Relaxed crystal structures

BaYB12 (P4/mmm), relaxed in r2SCAN+rVV10:
{"group": "P4/mmm", "cell": {"a": 4.165, "c": 8.34}, "sites": [["Ba", "1a", 0, 0, 0], ["Y", "1b", 0, 0, 0.5], ["B", "2h", 0.5, 0.5, 0.1046], ["B", "2h", 0.5, 0.5, 0.4024], ["B", "8t", 0.2013, 0.5, 0.2563]]}

BaB4 (I4/mmm), relaxed in r2SCAN+rVV10:
{"group": "I4/mmm", "cell": {"a": 4.25, "c": 22.68}, "sites": [["Ba", "2b", 0, 0, 0.5], ["Ba", "4e", 0, 0, 0.3143], ["B", "4e", 0, 0, 0.0388], ["B", "4e", 0, 0, 0.1506], ["B", "16n", 0, 0.2943, 0.0944]]}

Ba5B18 (P4/mmm), relaxed in r2SCAN+rVV10:
{"group": "P4/mmm", "cell": {"a": 4.261, "c": 18.591}, "sites": [["Ba", "2g", 0, 0, 0.1137], ["Ba", "2g", 0, 0, 0.3375], ["Ba", "1d", 0.5, 0.5, 0.5], ["B", "4n", 0.2051, 0.5, 0], ["B", "2h", 0.5, 0.5, 0.0675], ["B", "2h", 0.5, 0.5, 0.1616], ["B", "8t", 0.2057, 0.5, 0.2295], ["B", "2h", 0.5, 0.5, 0.2981]]}

Ba7B30 (P4/mmm), relaxed in r2SCAN+rVV10:
{"group": "P4/mmm", "cell": {"a": 4.261, "c": 27.129}, "sites": [["Ba", "2g", 0, 0, 0.0782], ["Ba", "2g", 0, 0, 0.2346], ["Ba", "2g", 0, 0, 0.3885], ["Ba", "1d", 0.5, 0.5, 0.5], ["B", "4n", 0.2053, 0.5, 0], ["B", "2h", 0.5, 0.5, 0.0463], ["B", "2h", 0.5, 0.5, 0.1107], ["B", "8t", 0.2053, 0.5, 0.157], ["B", "2h", 0.5, 0.5, 0.2032], ["B", "2h", 0.5, 0.5, 0.2678], ["B", "8t", 0.2058, 0.5, 0.3143], ["B", "2h", 0.5, 0.5, 0.3613]]}

Ba7B30 (P4/mmm), relaxed in r2SCAN:
{"group": "P4/mmm", "cell": {"a": 4.268, "c": 27.341}, "sites": [["Ba", "2g", 0, 0, 0.0777], ["Ba", "2g", 0, 0, 0.2332], ["Ba", "2g", 0, 0, 0.3864], ["Ba", "1d", 0.5, 0.5, 0.5], ["B", "4n", 0.2057, 0.5, 0], ["B", "2h", 0.5, 0.5, 0.0459], ["B", "2h", 0.5, 0.5, 0.1101], ["B", "8t", 0.2056, 0.5, 0.156], ["B", "2h", 0.5, 0.5, 0.2019], ["B", "2h", 0.5, 0.5, 0.2662], ["B", "8t", 0.206, 0.5, 0.3124], ["B", "2h", 0.5, 0.5, 0.3589]]}

Ba2Y9B12 (P321), relaxed in r2SCAN+rVV10:
{"group": "P321", "cell": {"a": 5.753, "c": 14.783}, "sites": [["Y", "3e", 0.3325, 0, 0], ["Y", "6g", 0.3318, 0.0033, 0.2557], ["B", "2c", 0, 0, 0.1314], ["B", "2d", "1/3", "2/3", 0.1313], ["B", "2d", "1/3", "2/3", 0.8688], ["B", "6g", 0.6644, -0.001, 0.1312], ["Ba", "2d", "1/3", "2/3", 0.4775]]}

Ba3B14 (P4/mmm), relaxed in r2SCAN+rVV10:
{"group": "P4/mmm", "cell": {"a": 4.261, "c": 35.655}, "sites": [["Ba", "2g", 0, 0, 0.0596], ["Ba", "2g", 0, 0, 0.1788], ["Ba", "2g", 0, 0, 0.298], ["Ba", "2g", 0, 0, 0.415], ["Ba", "1d", 0.5, 0.5, 0.5], ["B", "4n", 0.2054, 0.5, 0], ["B", "2h", 0.5, 0.5, 0.0352], ["B", "2h", 0.5, 0.5, 0.0843], ["B", "8t", 0.2054, 0.5, 0.1195], ["B", "2h", 0.5, 0.5, 0.1547], ["B", "2h", 0.5, 0.5, 0.2037], ["B", "8t", 0.2053, 0.5, 0.2389], ["B", "2h", 0.5, 0.5, 0.2741], ["B", "2h", 0.5, 0.5, 0.3233], ["B", "8t", 0.2058, 0.5, 0.3586], ["B", "2h", 0.5, 0.5, 0.3944]]}

Ba13B66 (P4/mmm), relaxed in r2SCAN+rVV10:
{"group": "P4/mmm", "cell": {"a": 4.26, "c": 52.695}, "sites": [["Ba", "2g", 0, 0, 0.0404], ["Ba", "2g", 0, 0, 0.1212], ["Ba", "2g", 0, 0, 0.2019], ["Ba", "2g", 0, 0, 0.2826], ["Ba", "2g", 0, 0, 0.3632], ["Ba", "2g", 0, 0, 0.4424], ["Ba", "1d", 0.5, 0.5, 0.5], ["B", "4n", 0.2054, 0.5, 0], ["B", "8t", 0.2054, 0.5, 0.0808], ["B", "8t", 0.2054, 0.5, 0.1617], ["B", "8t", 0.2054, 0.5, 0.2425], ["B", "8t", 0.2053, 0.5, 0.3234], ["B", "8t", 0.2058, 0.5, 0.4043], ["B", "2h", 0.5, 0.5, 0.0238], ["B", "2h", 0.5, 0.5, 0.057], ["B", "2h", 0.5, 0.5, 0.1047], ["B", "2h", 0.5, 0.5, 0.1379], ["B", "2h", 0.5, 0.5, 0.1855], ["B", "2h", 0.5, 0.5, 0.2187], ["B", "2h", 0.5, 0.5, 0.2663], ["B", "2h", 0.5, 0.5, 0.2995], ["B", "2h", 0.5, 0.5, 0.3471], ["B", "2h", 0.5, 0.5, 0.3804], ["B", "2h", 0.5, 0.5, 0.4285]]}

Ba13B66 (Amm2), relaxed in r2SCAN+rVV10:
{"group": "Amm2", "cell": {"a": 4.263, "b": 4.256, "c": 104.93}, "sites": [["Ba", "2a", 0, 0, 0.2472], ["Ba", "2b", 0.5, 0, 0.5179], ["Ba", "2b", 0.5, 0, 0.4774], ["Ba", "2b", 0.5, 0, 0.5585], ["Ba", "2b", 0.5, 0, 0.4368], ["Ba", "2b", 0.5, 0, 0.5991], ["Ba", "2b", 0.5, 0, 0.3962], ["Ba", "2b", 0.5, 0, 0.6395], ["Ba", "2b", 0.5, 0, 0.3557], ["Ba", "2b", 0.5, 0, 0.68], ["Ba", "2b", 0.5, 0, 0.3153], ["Ba", "2b", 0.5, 0, 0.7196], ["Ba", "2b", 0.5, 0, 0.2755], ["B", "4c", 0.2945, 0, -0.0024], ["B", "4d", 0, 0.2947, -0.0024], ["B", "4c", 0.2945, 0, 0.0382], ["B", "4d", 0, 0.2947, 0.0382], ["B", "4c", 0.2945, 0, 0.957], ["B", "4d", 0, 0.2947, 0.957], ["B", "4c", 0.2945, 0, 0.0788], ["B", "4d", 0, 0.2947, 0.0788], ["B", "4c", 0.2945, 0, 0.9164], ["B", "4d", 0, 0.2947, 0.9164], ["B", "4c", 0.2946, 0, 0.1194], ["B", "4d", 0, 0.2947, 0.1194], ["B", "4c", 0.2945, 0, 0.8758], ["B", "4d", 0, 0.2947, 0.8758], ["B", "4c", 0.2947, 0, 0.16], ["B", "4d", 0, 0.2948, 0.16], ["B", "4c", 0.2947, 0, 0.8353], ["B", "4d", 0, 0.2949, 0.8353], ["B", "4c", 0.2943, 0, 0.2007], ["B", "4d", 0, 0.2945, 0.2007], ["B", "4c", 0.2947, 0, 0.7946], ["B", "4d", 0, 0.2948, 0.7946], ["B", "2a", 0, 0, 0.0096], ["B", "2a", 0, 0, 0.9857], ["B", "2a", 0, 0, 0.0263], ["B", "2a", 0, 0, 0.969], ["B", "2a", 0, 0, 0.0502], ["B", "2a", 0, 0, 0.9451], ["B", "2a", 0, 0, 0.0669], ["B", "2a", 0, 0, 0.9284], ["B", "2a", 0, 0, 0.0908], ["B", "2a", 0, 0, 0.9045], ["B", "2a", 0, 0, 0.1075], ["B", "2a", 0, 0, 0.8878], ["B", "2a", 0, 0, 0.1314], ["B", "2a", 0, 0, 0.8639], ["B", "2a", 0, 0, 0.1481], ["B", "2a", 0, 0, 0.8472], ["B", "2a", 0, 0, 0.172], ["B", "2a", 0, 0, 0.8233], ["B", "2a", 0, 0, 0.1887], ["B", "2a", 0, 0, 0.8066], ["B", "2a", 0, 0, 0.2128], ["B", "2a", 0, 0, 0.7826]]}

BaB3 (P4/mmm), no spin, relaxed in r2SCAN+rVV10:
{"group": "P4/mmm", "cell": {"a": 4.261, "c": 14.337}, "sites": [["Ba", "1a", 0, 0, 0], ["Ba", "1d", 0.5, 0.5, 0.5], ["Ba", "2g", 0, 0, 0.2897], ["B", "2h", 0.5, 0.5, 0.0612], ["B", "2h", 0.5, 0.5, 0.2379], ["B", "8t", 0.2055, 0.5, 0.1491]]}
